Relaxed crystal structures

PrPd2Ga2 (P4/nmm), relaxed in r2SCAN:
{"group": "P4/nmm", "origin": 2, "cell": {"a": 4.378, "c": 10.028}, "sites": [["Pr", "2c", 0.25, 0.25, 0.7492], ["Pd", "2a", 0.75, 0.25, 0], ["Ga", "2c", 0.25, 0.25, 0.1257], ["Ga", "2b", 0.75, 0.25, 0.5], ["Pd", "2c", 0.25, 0.25, 0.3721]]}

PrAu2Ga2 (P4/nmm), relaxed in r2SCAN:
{"group": "P4/nmm", "origin": 2, "cell": {"a": 4.419, "c": 10.461}, "sites": [["Pr", "2c", 0.25, 0.25, 0.75], ["Au", "2a", 0.75, 0.25, 0], ["Ga", "2c", 0.25, 0.25, 0.1319], ["Ga", "2b", 0.75, 0.25, 0.5], ["Au", "2c", 0.25, 0.25, 0.3715]]}

Ir2Ga2Ge (P-3m1), relaxed in r2SCAN:
{"group": "P-3m1", "cell": {"a": 4.11, "c": 5.409}, "sites": [["Ge", "1a", 0, 0, 0], ["Ir", "2d", "1/3", "2/3", 0.161], ["Ga", "2d", "1/3", "2/3", 0.6272]]}

Ir2Ga2Ge (Pbcn), no spin, relaxed in r2SCAN:
{"group": "Pbcn", "cell": {"a": 11.461, "b": 9.387, "c": 5.749}, "sites": [["Ir", "8d", 0.248, 0.1903, 0.236], ["Ir", "4c", 0, 0.5694, 0.25], ["Ir", "4c", 0, 0.0412, 0.25], ["Ga", "8d", 0.4273, 0.2913, 0.4486], ["Ga", "8d", 0.3243, 0.4374, 0.0775], ["Ge", "8d", 0.1327, 0.3911, 0.3999]]}
